Relaxed structures from a DFT study of these cases:
- an O vacancy with added F near the interface of amorphous HfO2 on amorphous In2O3
- an O vacancy near the interface of amorphous HfO2 on amorphous In2O3

They can include metastable forms and reference structures, such as a clean host or a free molecule. Learned potentials proposed many of the starting structures, and made any amorphous part.

A periodic cell (Hf40In52O157, charge +2), relaxed in r2SCAN:
249
Lattice="11 0 0 0 11 0 0 0 26.2338" pbc="T T T"
O 10.875 9.511 -0.001
Hf 7.721 8.15 0.193
Hf 5.683 5.426 0.326
O 9.534 7.159 0.252
O 5.838 9.464 0.274
O 10.994 4.593 0.427
In 1.849 5.682 0.471
O 3.968 6.386 0.509
In 9.824 0.254 0.638
O 1.048 0.842 0.593
O 7.716 0.918 0.751
O 2.714 3.678 1.006
O 2.774 9.667 1.12
In 4.286 8.263 1.319
In 5.715 0.343 1.395
In 0.752 2.919 1.429
O 3.765 1.27 1.603
O 6.58 7.144 1.63
O 8.678 9.365 1.643
O 9.893 2.011 1.925
In 10.742 8.298 1.853
O 1.525 7.188 2.027
In 7.905 2.874 2.051
O 5.615 4.576 2.124
In 2.108 0.143 2.456
O 6.09 2.003 2.667
In 4.191 3.061 2.696
O 0.991 4.713 2.951
O 0.217 10.124 3.055
O 8.204 4.687 3.237
O 5.623 10.168 3.245
O 1.336 1.932 3.327
O 4.315 7.443 3.34
In 7.496 9.192 3.293
In 6.332 6.023 3.466
In 10.158 5.34 3.652
In 2.382 6.386 3.72
O 10.009 7.438 3.724
In 10.272 1.451 3.963
O 8.241 1.964 4.096
O 3.497 4.509 4.174
O 7.094 7.632 4.513
O 2.684 10.521 4.512
In 6.337 0.928 4.575
O 4.32 1.994 4.658
In 1.584 3.57 4.682
In 4.267 9.022 4.794
O 10.401 3.451 4.882
O 7.913 10.396 4.939
In 0.79 9.521 5.002
O 2.26 7.984 5.196
In 8.173 3.703 5.328
O 6.328 5.066 5.417
O 1.264 5.546 5.605
In 8.894 7.543 5.594
O 10.736 0.432 5.71
In 4.772 3.698 5.828
O 9.208 5.528 5.848
In 3.21 0.836 6.128
O 6.682 2.439 6.195
O 5.121 10.68 6.155
O 1.842 2.524 6.469
O 10.371 8.829 6.47
O 4.604 7.904 6.615
In 9.02 10.521 6.647
In 2.61 6.689 6.906
In 10.773 4.792 6.993
In 5.972 6.328 7.18
O 4.109 5.168 7.26
O 7.641 7.782 7.26
O 4.224 2.302 7.483
In 0.342 1.534 7.569
O 9.756 3.015 7.582
O 1.891 10.855 7.629
In 6.049 1.373 7.851
In 5.724 9.319 7.858
O 7.423 10.739 8.05
O 1.472 4.893 8.217
O 10.121 0.035 8.434
O 1.507 7.569 8.424
In 2.969 3.566 8.541
O 7.149 5.111 8.587
In 0.415 9.296 8.568
O 9.889 5.562 9.019
O 4.744 10.931 8.981
O 5.884 7.639 9.107
In 8.244 7.031 9.158
In 8.724 3.65 9.293
O 1.506 2.116 9.403
In 2.714 0.295 9.594
O 6.654 2.362 9.608
O 9.61 8.683 9.636
In 0.863 6.075 9.784
In 8.624 10.679 9.939
O 3.992 4.127 10.23
In 5.997 4.402 10.215
O 1.425 9.894 10.397
O 9.482 2.036 10.546
In 5.638 0.793 10.815
O 6.708 9.977 10.819
In 0.433 2.728 11.161
O 7.905 4.334 11.228
O 3.469 7.345 11.213
O 7.87 7.329 11.222
In 5.629 7.957 11.155
O 3.663 1.044 11.318
O 1.486 4.665 11.353
O 0.465 7.127 11.498
O 5.706 5.852 11.73
In 9.684 8.252 11.812
In 1.979 8.602 11.934
In 3.614 5.378 11.98
O 9.092 10.321 11.973
O 6.8 1.217 12.442
In 8.325 2.634 12.367
O 1.079 1.595 12.827
O 10.253 3.677 12.759
In 7.624 5.872 12.779
In 3.141 2.145 13
In 0.199 5.51 12.998
O 4.424 3.705 13.108
O 5.809 8.682 13.139
In 7.173 10.264 13.161
O 0.202 9.021 13.296
O 9.469 6.785 13.411
O 3.147 9.089 13.564
In 10.287 10.857 13.598
O 9.294 1.636 13.982
O 7.219 3.579 14.108
O 3.941 6.111 14.128
O 1.539 4.072 14.181
O 3.69 1 14.601
Hf 0.17 2.67 14.584
O 6.622 6.105 14.585
O 8.801 9.446 14.583
Hf 4.556 8.121 14.73
Hf 5.381 4.359 14.81
O 0.76 6.486 14.776
In 2.256 10.459 14.832
O 6.898 0.392 15.107
O 0.507 0.566 15.173
Hf 10.454 8.031 15.157
Hf 2.426 5.554 15.528
Hf 7.944 2.255 15.565
O 9.705 3.683 15.592
O 1.206 8.871 15.718
O 6.264 8.519 15.782
O 3.573 3.892 15.9
O 3.886 9.775 16.084
Hf 4.942 0.655 16.204
O 5.905 2.653 16.205
O 9.183 6.562 16.235
O 3.37 7.225 16.323
O 9.14 0.863 16.547
Hf 7.135 6.877 16.476
Hf 8.057 10.108 16.473
O 0.914 2.502 16.567
O 5.693 5.381 16.716
O 9.999 9.334 16.851
Hf 9.405 4.765 17.254
Hf 0.098 0.835 17.406
O 8.05 3.265 17.42
O 1.746 5.102 17.369
Hf 2.28 8.56 17.386
O 6.271 10.775 17.478
O 3.657 1.208 17.613
Hf 2.576 3.172 17.651
O 7.811 8.405 17.765
O 1.492 10.451 17.871
Hf 6.259 4.013 18.004
O 0.657 7.522 18.101
O 7.662 5.638 18.24
O 4.408 3.48 18.538
O 10.608 4.489 18.765
Hf 9.922 8.655 18.808
O 8.499 10.415 18.793
O 1.488 1.726 18.928
O 10.068 1.612 19.03
Hf 6.582 9.709 19.126
O 3.167 9.094 19.186
O 5.834 7.874 19.349
Hf 2.921 0.196 19.367
Hf 1.203 5.867 19.358
O 3.139 6.324 19.544
O 2.133 3.934 19.633
O 9.055 7.234 19.891
O 4.965 10.751 19.899
Hf 0.23 2.973 20.133
O 6.142 4.492 20.073
Hf 7.148 6.43 20.204
O 10.502 9.941 20.238
Hf 8.945 0.628 20.425
Hf 4.097 3.704 20.517
Hf 4.03 7.713 20.488
O 7.206 1.827 20.589
O 0.503 7.457 20.624
O 3.676 1.737 20.762
O 7.196 10.27 21.049
O 0.28 4.94 21.173
O 1.928 10.793 21.198
O 9.579 2.517 21.348
O 8.431 5.162 21.28
Hf 5.619 0.81 21.522
O 5.48 6.679 21.478
Hf 0.851 9.132 21.711
Hf 7.455 3.517 21.832
Hf 9.904 6.559 21.828
O 1.09 2.498 21.986
O 3.195 4.743 21.978
O 7.802 7.616 21.988
O 2.791 8.111 22.02
O 5.372 2.881 22.143
O 9.327 0.151 22.375
O 10.02 8.551 22.625
O 4.261 10.96 22.729
Hf 2.461 1.088 22.822
Hf 8.056 9.581 22.879
Hf 1.319 4.467 23.008
O 6.457 4.813 23.19
O 0.678 6.492 23.181
Hf 10.227 1.814 23.294
Hf 6.463 6.836 23.353
O 6.793 0.355 23.53
O 8.207 2.819 23.533
Hf 4.442 4.415 23.61
O 6.164 8.866 23.628
O 0.807 0.63 23.83
O 2.995 2.839 23.814
O 1.17 9.073 23.8
O 9.251 6.298 23.888
O 4.542 6.462 23.914
O 10.762 3.684 24.009
Hf 2.629 7.34 23.969
O 2.495 5.247 24.513
Hf 5.029 10.329 24.525
Hf 10.486 7.895 24.663
O 8.596 9.031 24.788
O 3.133 0.438 24.868
O 3.539 8.918 24.927
O 9.353 1.164 25.04
Hf 7.421 1.793 25.099
In 9.412 4.778 25.335
O 6.896 6.582 25.384
O 4.995 3.871 25.496
O 5.479 1.13 25.597
O 1.299 7.409 25.589
Hf 1.781 10.093 25.556
In 3.539 2.248 25.875
O 7.794 3.686 26.228

A periodic cell (Hf40In52O157), relaxed in r2SCAN:
249
Lattice="11 0 0 0 11 0 0 0 26.2338" pbc="T T T"
O 9.524 7.138 0.219
Hf 7.705 8.17 0.184
O 5.889 9.478 0.164
Hf 5.621 5.483 0.34
O 0.025 4.606 0.42
In 1.862 5.722 0.509
O 3.953 6.486 0.533
In 9.838 0.255 0.647
O 1.054 0.823 0.585
O 7.721 0.905 0.749
O 2.719 3.699 1.003
O 2.816 9.639 1.11
In 5.714 0.327 1.373
In 0.763 2.933 1.447
In 4.41 8.32 1.498
O 3.762 1.269 1.589
O 6.524 7.176 1.625
O 8.668 9.346 1.628
O 9.889 2.025 1.911
In 10.727 8.297 1.878
In 7.888 2.876 2.067
O 5.613 4.549 2.097
O 1.496 7.173 2.067
In 2.113 0.118 2.456
O 6.093 1.938 2.68
In 4.197 3.032 2.719
O 0.967 4.682 2.977
O 5.472 9.89 2.983
O 0.21 10.118 3.044
O 8.176 4.686 3.218
O 1.335 1.917 3.31
In 7.447 9.169 3.271
O 4.305 7.299 3.423
In 6.28 5.991 3.493
In 10.127 5.315 3.655
O 9.976 7.413 3.691
In 2.344 6.353 3.773
In 10.258 1.447 3.947
O 8.233 1.998 4.103
O 3.494 4.451 4.187
O 7.074 7.608 4.492
O 2.692 10.494 4.466
In 6.359 0.958 4.642
O 4.369 1.955 4.671
In 1.576 3.533 4.706
In 4.234 8.942 4.82
O 10.4 3.412 4.934
O 7.863 10.413 4.88
In 0.802 9.547 5.033
O 2.24 7.976 5.229
In 8.165 3.707 5.371
O 6.325 5.025 5.435
O 1.311 5.521 5.635
In 8.882 7.537 5.563
O 10.688 0.413 5.679
O 9.223 5.525 5.792
In 4.758 3.662 5.865
In 3.248 0.769 6.119
O 5.125 10.569 6.052
O 6.716 2.418 6.269
O 1.89 2.45 6.445
O 10.352 8.808 6.465
In 8.98 10.492 6.637
O 4.589 7.822 6.651
In 10.786 4.85 7.001
In 2.635 6.677 6.968
In 5.991 6.268 7.223
O 7.608 7.823 7.199
O 4.13 5.111 7.315
In 0.327 1.519 7.505
O 4.253 2.225 7.504
O 1.867 10.75 7.519
O 9.864 3.093 7.779
In 5.745 9.275 7.804
In 6.109 1.403 7.974
O 7.404 10.719 8.065
O 1.489 4.811 8.255
O 10.124 0.025 8.394
O 1.541 7.527 8.501
In 0.36 9.221 8.535
In 3.008 3.509 8.579
O 7.249 5.08 8.634
O 9.942 5.838 8.835
O 4.708 10.824 8.942
In 8.226 7.132 9.121
O 5.973 7.603 9.105
O 1.53 2.005 9.349
In 2.682 0.171 9.476
In 9.061 3.947 9.53
O 9.54 8.778 9.672
In 0.892 5.947 9.845
O 6.526 2.181 9.854
In 8.605 10.734 9.968
In 6.052 4.305 10.167
O 4.069 4.021 10.254
O 1.318 9.909 10.38
O 9.302 1.708 10.652
In 5.455 0.608 10.847
O 6.674 9.909 10.878
In 0.326 2.321 11.023
O 10.498 4.222 11.144
O 3.629 7.463 11.231
In 5.712 7.939 11.16
O 3.481 0.864 11.34
O 7.861 4.189 11.317
O 7.939 7.259 11.252
O 0.485 7.19 11.433
O 1.882 4.892 11.519
O 5.802 5.814 11.718
In 9.712 8.254 11.781
In 2.019 8.606 11.841
In 3.774 5.438 11.969
In 7.979 2.352 12.239
O 8.931 10.253 12.158
O 6.422 1.081 12.615
In 0.313 5.423 12.802
In 7.696 5.778 12.774
O 1.025 1.729 12.887
In 3.141 2.143 12.926
O 4.426 3.683 13.171
O 5.82 8.56 13.233
In 7.062 10.184 13.227
O 0.172 9.055 13.275
O 9.587 6.645 13.385
O 3.094 9.035 13.57
In 10.143 10.822 13.741
O 9.35 1.815 13.824
O 7.185 3.528 14.015
O 1.345 4.067 14.232
O 4.073 6.074 14.219
O 0.975 6.548 14.517
O 3.628 0.986 14.587
Hf 0.186 2.578 14.747
O 6.853 6.002 14.658
Hf 5.395 4.369 14.81
Hf 4.496 8.095 14.764
In 2.199 10.411 14.785
O 8.908 9.339 14.865
Hf 10.532 7.859 14.992
O 7 0.408 15.143
O 0.495 0.505 15.197
Hf 7.94 2.33 15.504
O 9.706 3.755 15.529
Hf 2.429 5.529 15.509
O 1.076 8.86 15.784
O 3.547 3.867 15.894
O 6.124 8.411 15.896
O 3.808 9.774 16.086
Hf 4.91 0.682 16.172
O 5.904 2.673 16.182
O 9.337 6.601 16.273
O 3.291 7.209 16.326
O 9.224 1.038 16.441
Hf 7.194 6.908 16.478
O 0.923 2.45 16.619
Hf 8.165 10.261 16.612
O 5.689 5.431 16.729
Hf 9.436 4.782 17.244
O 1.696 5.094 17.335
O 10.149 9.857 17.275
O 8.041 3.315 17.366
Hf 2.308 8.605 17.381
O 6.181 10.698 17.407
Hf 0.083 0.73 17.505
O 3.691 1.253 17.609
Hf 2.58 3.16 17.661
O 7.995 8.477 17.746
O 1.651 10.494 17.877
Hf 6.26 4.059 17.994
O 0.686 7.532 18.116
O 7.7 5.668 18.226
O 4.411 3.519 18.536
O 10.606 4.492 18.775
O 8.274 10.684 18.796
Hf 10.039 8.612 18.869
O 1.502 1.715 18.98
O 10.07 1.624 19.059
Hf 6.523 9.753 19.124
O 3.233 9.087 19.191
O 5.876 7.867 19.326
Hf 2.951 0.212 19.391
Hf 1.21 5.867 19.355
O 3.148 6.31 19.542
O 2.134 3.946 19.619
O 9.051 7.227 19.919
O 4.975 10.819 19.904
Hf 0.237 2.98 20.146
O 6.152 4.517 20.062
Hf 7.16 6.446 20.213
O 10.449 9.971 20.255
Hf 8.9 0.68 20.441
Hf 4.105 3.726 20.521
Hf 4.04 7.697 20.491
O 7.184 1.873 20.624
O 0.48 7.51 20.59
O 3.671 1.772 20.781
O 7.161 10.275 21.07
O 0.299 4.971 21.163
O 1.927 10.796 21.191
O 8.441 5.169 21.292
O 9.576 2.548 21.357
O 5.49 6.691 21.481
Hf 5.628 0.835 21.572
Hf 0.853 9.155 21.737
Hf 9.897 6.573 21.838
Hf 7.453 3.545 21.86
O 1.095 2.528 21.988
O 3.194 4.763 21.973
O 7.804 7.623 21.995
O 2.778 8.106 21.998
O 5.363 2.913 22.162
O 9.299 0.177 22.389
O 10.016 8.57 22.626
O 4.239 10.972 22.721
Hf 2.458 1.107 22.833
Hf 8.044 9.598 22.872
Hf 1.316 4.484 23.019
O 6.457 4.834 23.194
O 0.678 6.514 23.17
Hf 10.215 1.833 23.306
Hf 6.473 6.854 23.371
O 6.769 0.374 23.514
O 8.197 2.816 23.536
Hf 4.44 4.432 23.616
O 6.149 8.88 23.59
O 0.791 0.642 23.793
O 2.987 2.857 23.818
O 1.17 9.085 23.797
O 9.246 6.311 23.877
O 4.547 6.478 23.918
O 10.749 3.713 24.004
Hf 2.63 7.353 23.971
O 2.498 5.266 24.51
Hf 5.029 10.331 24.53
Hf 10.481 7.915 24.668
O 8.582 9.033 24.777
O 3.119 0.451 24.871
O 3.537 8.943 24.867
O 9.357 1.165 25.042
Hf 7.428 1.815 25.129
In 9.418 4.831 25.378
O 6.897 6.573 25.389
O 4.986 3.908 25.496
O 5.476 1.159 25.589
O 1.307 7.429 25.585
Hf 1.806 10.071 25.592
In 3.538 2.262 25.885
O 7.831 3.659 26.218
O 10.872 9.501 26.221

A periodic cell (Hf40In52O157, charge +1, net moment 1 μB), relaxed in r2SCAN:
249
Lattice="11 0 0 0 11 0 0 0 26.2338" pbc="T T T"
O 9.523 7.153 0.236
Hf 7.711 8.157 0.19
O 5.835 9.47 0.246
Hf 5.673 5.436 0.32
O 10.992 4.596 0.417
In 1.849 5.686 0.468
O 3.963 6.405 0.484
In 9.818 0.25 0.644
O 1.039 0.833 0.583
O 7.706 0.917 0.747
O 2.699 3.684 0.994
O 2.781 9.658 1.112
In 4.308 8.263 1.35
In 5.703 0.34 1.396
In 0.74 2.921 1.429
O 3.75 1.271 1.593
O 6.547 7.149 1.607
O 8.671 9.371 1.621
O 9.877 2.013 1.92
In 10.743 8.296 1.852
In 7.885 2.871 2.048
O 1.522 7.17 2.023
O 5.599 4.573 2.106
In 2.102 0.135 2.456
O 6.08 1.991 2.667
In 4.191 3.049 2.695
O 0.949 4.692 2.955
O 0.208 10.12 3.037
O 8.174 4.68 3.198
O 5.607 10.136 3.201
O 1.314 1.923 3.31
O 4.309 7.405 3.346
In 7.497 9.203 3.284
In 6.292 6.022 3.465
In 10.114 5.339 3.623
In 2.361 6.371 3.729
O 9.988 7.442 3.688
In 10.247 1.453 3.961
O 8.218 1.98 4.096
O 3.492 4.482 4.153
O 7.082 7.628 4.476
O 2.679 10.517 4.485
In 6.327 0.912 4.604
O 4.337 1.966 4.659
In 1.585 3.547 4.668
In 4.254 8.993 4.799
O 10.398 3.424 4.942
O 7.912 10.41 4.922
In 0.787 9.539 5.004
O 2.248 7.988 5.183
In 8.123 3.708 5.323
O 6.311 5.046 5.414
O 1.303 5.537 5.591
In 8.877 7.552 5.573
O 10.71 0.429 5.696
O 9.193 5.531 5.726
In 4.767 3.659 5.835
In 3.235 0.798 6.13
O 5.106 10.602 6.11
O 6.692 2.407 6.253
O 1.881 2.502 6.443
O 10.351 8.829 6.457
O 4.582 7.851 6.632
In 8.991 10.521 6.66
In 10.763 4.791 6.889
In 2.621 6.7 6.908
O 4.087 5.131 7.228
In 5.956 6.279 7.215
O 7.574 7.85 7.189
In 0.337 1.538 7.518
O 4.245 2.254 7.506
O 1.875 10.809 7.569
O 9.843 3.075 7.745
In 5.729 9.302 7.829
In 6.088 1.417 7.992
O 7.412 10.748 8.083
O 1.423 4.845 8.232
O 10.126 0.043 8.417
O 1.525 7.577 8.421
In 2.98 3.57 8.513
In 0.405 9.295 8.516
O 7.2 5.079 8.618
O 9.826 5.858 8.644
O 4.709 10.852 8.988
In 8.181 7.159 9.102
O 5.937 7.611 9.106
O 1.543 2.062 9.327
In 2.696 0.245 9.537
In 9.04 3.933 9.478
In 0.66 6.073 9.656
O 9.623 8.726 9.657
O 6.487 2.195 9.885
In 8.634 10.746 9.983
O 4.044 4.263 10.113
In 6.056 4.309 10.195
O 1.389 9.878 10.385
O 9.401 1.822 10.654
O 6.706 9.889 10.833
In 5.462 0.583 10.927
O 10.613 4.47 10.924
In 0.464 2.562 11.036
O 7.971 7.249 11.229
In 5.721 7.908 11.177
O 7.925 4.197 11.294
O 3.618 7.358 11.284
O 3.492 1.005 11.361
O 0.661 7.031 11.45
O 5.818 5.796 11.733
In 9.79 8.179 11.745
O 2.006 4.111 11.919
In 2.068 8.587 11.87
In 3.749 5.354 11.96
O 9.023 10.227 12.06
In 8.015 2.367 12.244
O 6.558 1.002 12.613
In 0.4 5.343 12.813
In 7.723 5.766 12.77
O 0.853 1.639 12.89
In 3.013 2.322 12.944
O 4.561 3.657 13.13
O 5.84 8.586 13.203
O 0.21 9.018 13.192
O 9.642 6.605 13.329
In 7.212 10.122 13.276
In 10.364 10.931 13.464
O 3.132 9.101 13.564
O 9.307 1.78 13.853
O 7.228 3.554 14.009
O 4.049 6.073 14.193
O 1.265 4.038 14.388
O 0.999 6.559 14.471
O 3.583 1.095 14.584
O 6.843 6.032 14.625
Hf 4.515 8.111 14.743
Hf 0.112 2.537 14.821
Hf 5.412 4.383 14.786
O 8.895 9.359 14.753
In 2.24 10.465 14.823
Hf 10.54 7.889 14.959
O 6.976 0.409 15.151
O 0.467 0.466 15.201
Hf 7.917 2.32 15.515
Hf 2.433 5.548 15.527
O 9.657 3.737 15.556
O 1.111 8.842 15.732
O 3.543 3.884 15.879
O 6.157 8.447 15.851
Hf 4.917 0.691 16.146
O 3.865 9.806 16.054
O 5.895 2.7 16.159
O 9.34 6.602 16.231
O 3.314 7.236 16.32
Hf 7.199 6.918 16.449
O 9.201 1.038 16.48
Hf 8.174 10.243 16.554
O 0.886 2.413 16.67
O 5.691 5.46 16.712
O 10.157 9.799 17.181
Hf 9.413 4.792 17.254
O 1.701 5.101 17.345
O 8.02 3.318 17.389
Hf 2.269 8.582 17.381
O 6.23 10.757 17.427
Hf 0.059 0.695 17.518
O 3.7 1.257 17.603
Hf 2.575 3.15 17.649
O 7.979 8.47 17.704
O 1.67 10.494 17.82
Hf 6.245 4.08 17.979
O 0.659 7.541 18.117
O 7.696 5.688 18.215
O 4.399 3.531 18.522
O 10.596 4.49 18.772
O 8.37 10.562 18.827
Hf 9.982 8.651 18.85
O 1.496 1.685 18.999
O 10.056 1.617 19.067
Hf 6.544 9.75 19.106
O 3.204 9.079 19.181
O 5.872 7.877 19.314
Hf 2.953 0.202 19.37
Hf 1.2 5.863 19.354
O 3.139 6.305 19.544
O 2.124 3.931 19.61
O 9.037 7.251 19.917
O 4.974 10.792 19.898
Hf 0.232 2.968 20.138
O 6.147 4.519 20.052
Hf 7.154 6.45 20.204
O 10.503 9.979 20.235
Hf 8.9 0.672 20.454
Hf 4.101 3.724 20.506
Hf 4.035 7.702 20.475
O 7.188 1.863 20.616
O 0.481 7.487 20.6
O 3.688 1.762 20.765
O 7.158 10.281 21.073
O 0.291 4.958 21.162
O 1.95 10.785 21.197
O 8.435 5.175 21.284
O 9.571 2.545 21.366
Hf 5.617 0.831 21.548
O 5.486 6.696 21.467
Hf 0.86 9.143 21.719
Hf 9.897 6.573 21.83
Hf 7.454 3.543 21.851
O 1.088 2.51 21.986
O 3.189 4.751 21.964
O 7.797 7.628 22.002
O 2.786 8.105 21.997
O 5.367 2.913 22.15
O 9.308 0.166 22.39
O 10.017 8.568 22.62
O 4.251 10.973 22.73
Hf 2.454 1.097 22.823
Hf 8.041 9.593 22.878
Hf 1.314 4.477 23.003
O 6.455 4.835 23.191
O 0.682 6.51 23.162
Hf 10.217 1.828 23.307
Hf 6.454 6.855 23.358
O 6.778 0.375 23.533
O 8.198 2.831 23.543
Hf 4.437 4.423 23.602
O 6.151 8.882 23.624
O 0.795 0.636 23.814
O 2.989 2.848 23.808
O 1.173 9.081 23.793
O 9.258 6.307 23.881
O 4.532 6.474 23.894
O 10.755 3.702 24.003
Hf 2.623 7.347 23.963
O 2.492 5.255 24.501
Hf 5.02 10.337 24.533
Hf 10.479 7.908 24.66
O 8.584 9.035 24.783
O 3.119 0.448 24.866
O 3.531 8.929 24.904
O 9.348 1.176 25.048
Hf 7.411 1.805 25.112
In 9.402 4.801 25.346
O 6.898 6.581 25.372
O 4.987 3.881 25.482
O 5.468 1.143 25.6
O 1.292 7.411 25.579
Hf 1.782 10.092 25.566
In 3.53 2.257 25.874
O 7.784 3.692 26.22
O 10.869 9.506 26.218

A periodic cell (Hf40In52O157, charge +2), relaxed in r2SCAN:
249
Lattice="11 0 0 0 11 0 0 0 26.2338" pbc="T T T"
O 7.78 3.708 0.012
O 10.881 9.506 0.006
Hf 7.723 8.154 0.201
Hf 5.711 5.411 0.336
O 9.536 7.157 0.259
O 5.842 9.463 0.281
O 10.999 4.593 0.442
In 1.865 5.676 0.466
O 3.99 6.376 0.505
O 1.046 0.832 0.606
In 9.823 0.247 0.655
O 7.713 0.923 0.766
O 2.709 3.676 1.016
O 2.785 9.653 1.133
In 4.301 8.246 1.333
In 5.711 0.334 1.415
In 0.749 2.913 1.44
O 3.76 1.266 1.615
O 6.581 7.137 1.632
O 8.682 9.374 1.641
O 9.887 2.007 1.943
In 10.755 8.289 1.859
O 1.534 7.159 2.032
In 7.893 2.858 2.06
O 5.616 4.56 2.132
In 2.11 0.131 2.47
O 6.09 1.982 2.694
In 4.201 3.043 2.708
O 0.96 4.685 2.979
O 0.223 10.108 3.06
O 8.187 4.664 3.224
O 5.623 10.143 3.241
O 1.324 1.916 3.332
In 7.5 9.183 3.29
O 4.319 7.407 3.352
In 6.301 6.018 3.477
In 10.125 5.332 3.631
In 2.376 6.361 3.734
O 9.999 7.435 3.704
In 10.262 1.446 3.977
O 8.232 1.962 4.12
O 3.503 4.476 4.169
O 7.087 7.62 4.498
O 2.69 10.508 4.508
In 6.341 0.898 4.616
O 4.342 1.961 4.677
In 1.596 3.541 4.685
In 4.271 8.989 4.806
O 7.929 10.384 4.935
O 10.408 3.415 4.968
In 0.801 9.524 5.015
O 2.263 7.977 5.193
In 8.132 3.701 5.326
O 6.321 5.04 5.431
O 1.315 5.529 5.61
In 8.887 7.543 5.582
O 10.723 0.421 5.712
O 9.202 5.523 5.742
In 4.778 3.652 5.845
In 3.244 0.793 6.143
O 5.12 10.601 6.132
O 6.699 2.401 6.264
O 1.888 2.494 6.462
O 10.365 8.819 6.465
O 4.598 7.849 6.641
In 9.006 10.512 6.667
In 10.772 4.777 6.899
In 2.634 6.691 6.914
O 4.097 5.127 7.237
In 5.967 6.272 7.227
O 7.594 7.841 7.204
In 0.348 1.525 7.534
O 4.251 2.25 7.517
O 1.885 10.801 7.582
O 9.858 3.061 7.764
In 5.748 9.293 7.846
In 6.09 1.402 7.993
O 7.425 10.746 8.075
O 1.43 4.829 8.245
O 10.134 0.028 8.428
O 1.525 7.56 8.42
In 2.988 3.56 8.527
In 0.415 9.282 8.531
O 7.209 5.066 8.623
O 9.837 5.839 8.657
O 4.715 10.844 8.986
In 8.195 7.141 9.112
O 5.944 7.592 9.107
O 1.55 2.048 9.341
In 9.052 3.916 9.491
In 2.708 0.235 9.55
In 0.672 6.055 9.668
O 9.636 8.712 9.665
O 6.497 2.18 9.88
In 8.642 10.728 9.994
O 4.056 4.256 10.117
In 6.065 4.294 10.202
O 1.41 9.86 10.387
O 9.413 1.808 10.657
O 6.724 9.875 10.775
In 5.481 0.561 10.93
O 10.62 4.452 10.935
In 0.476 2.551 11.053
O 7.984 7.23 11.232
In 5.741 7.897 11.181
O 7.932 4.177 11.292
O 3.632 7.352 11.285
O 3.515 1.004 11.357
O 0.669 7.02 11.452
O 5.835 5.787 11.733
In 9.796 8.167 11.758
O 2.019 4.113 11.915
In 2.077 8.572 11.885
In 3.766 5.35 11.972
O 9.024 10.213 12.071
In 8.031 2.353 12.256
O 6.583 0.973 12.606
In 0.417 5.335 12.822
In 7.736 5.743 12.78
O 0.876 1.631 12.893
In 3.029 2.317 12.953
O 4.576 3.652 13.131
O 5.849 8.598 13.189
O 0.22 9.004 13.191
O 9.654 6.587 13.331
In 7.232 10.114 13.327
In 10.359 10.907 13.498
O 3.144 9.098 13.569
O 9.326 1.773 13.856
O 7.247 3.549 14.003
O 4.064 6.071 14.195
O 1.281 4.032 14.388
O 1.017 6.556 14.47
O 3.601 1.09 14.587
O 6.855 6.026 14.629
Hf 0.129 2.531 14.83
Hf 5.424 4.381 14.795
Hf 4.529 8.112 14.75
O 8.924 9.371 14.761
In 2.258 10.463 14.834
Hf 10.559 7.876 14.969
O 6.996 0.409 15.16
O 0.485 0.462 15.205
Hf 7.936 2.324 15.525
Hf 2.45 5.545 15.536
O 9.672 3.735 15.56
O 1.119 8.841 15.738
O 6.187 8.452 15.832
O 3.559 3.884 15.883
O 3.884 9.804 16.057
Hf 4.931 0.693 16.159
O 5.913 2.701 16.16
O 9.352 6.6 16.232
O 3.328 7.239 16.319
O 9.221 1.042 16.486
Hf 7.215 6.919 16.456
Hf 8.19 10.248 16.579
O 0.902 2.412 16.676
O 5.706 5.462 16.716
O 10.171 9.805 17.204
Hf 9.428 4.79 17.263
O 8.033 3.318 17.396
O 1.716 5.101 17.352
Hf 2.282 8.582 17.392
O 6.244 10.757 17.437
Hf 0.074 0.698 17.534
O 3.712 1.258 17.611
Hf 2.588 3.149 17.662
O 7.993 8.469 17.711
O 1.686 10.494 17.826
Hf 6.259 4.084 17.989
O 0.673 7.54 18.124
O 7.712 5.689 18.222
O 4.412 3.535 18.53
O 10.609 4.49 18.781
O 8.377 10.564 18.841
Hf 10 8.65 18.869
O 1.508 1.685 19.008
O 10.068 1.616 19.082
Hf 6.552 9.752 19.123
O 3.217 9.078 19.188
O 5.883 7.878 19.325
Hf 2.964 0.202 19.383
Hf 1.212 5.862 19.366
O 2.135 3.931 19.621
O 3.151 6.303 19.556
O 9.045 7.255 19.933
O 4.984 10.795 19.908
O 6.161 4.521 20.061
Hf 0.242 2.969 20.151
Hf 7.165 6.451 20.216
O 10.514 9.981 20.251
Hf 8.911 0.673 20.47
Hf 4.113 3.728 20.516
Hf 4.045 7.702 20.486
O 7.199 1.864 20.634
O 0.489 7.491 20.607
O 3.701 1.764 20.775
O 7.166 10.282 21.09
O 0.301 4.958 21.174
O 1.963 10.786 21.209
O 8.445 5.177 21.3
O 9.581 2.545 21.383
O 5.497 6.696 21.479
Hf 5.625 0.837 21.557
Hf 0.871 9.144 21.732
Hf 9.908 6.575 21.843
Hf 7.465 3.546 21.868
O 1.098 2.509 22.001
O 3.199 4.748 21.98
O 7.807 7.628 22.021
O 2.797 8.109 22.009
O 5.377 2.918 22.163
O 9.317 0.168 22.408
O 10.029 8.568 22.636
O 4.264 10.975 22.748
Hf 2.463 1.097 22.837
Hf 8.054 9.592 22.894
Hf 1.324 4.477 23.014
O 6.465 4.836 23.212
O 0.698 6.512 23.171
Hf 10.229 1.828 23.321
Hf 6.456 6.857 23.369
O 6.79 0.379 23.557
O 8.21 2.841 23.565
Hf 4.447 4.421 23.616
O 6.165 8.883 23.65
O 0.805 0.635 23.831
O 3 2.845 23.825
O 1.186 9.082 23.809
O 9.278 6.305 23.902
O 4.535 6.474 23.901
O 10.771 3.7 24.023
Hf 2.632 7.347 23.971
O 2.5 5.253 24.518
Hf 5.029 10.338 24.547
Hf 10.49 7.907 24.674
O 8.602 9.039 24.803
O 3.128 0.444 24.884
O 3.544 8.922 24.932
O 9.356 1.183 25.068
Hf 7.417 1.802 25.12
In 9.414 4.79 25.357
O 6.905 6.586 25.387
O 4.999 3.872 25.498
O 5.475 1.136 25.623
O 1.304 7.41 25.595
Hf 1.791 10.089 25.578
In 3.541 2.254 25.887
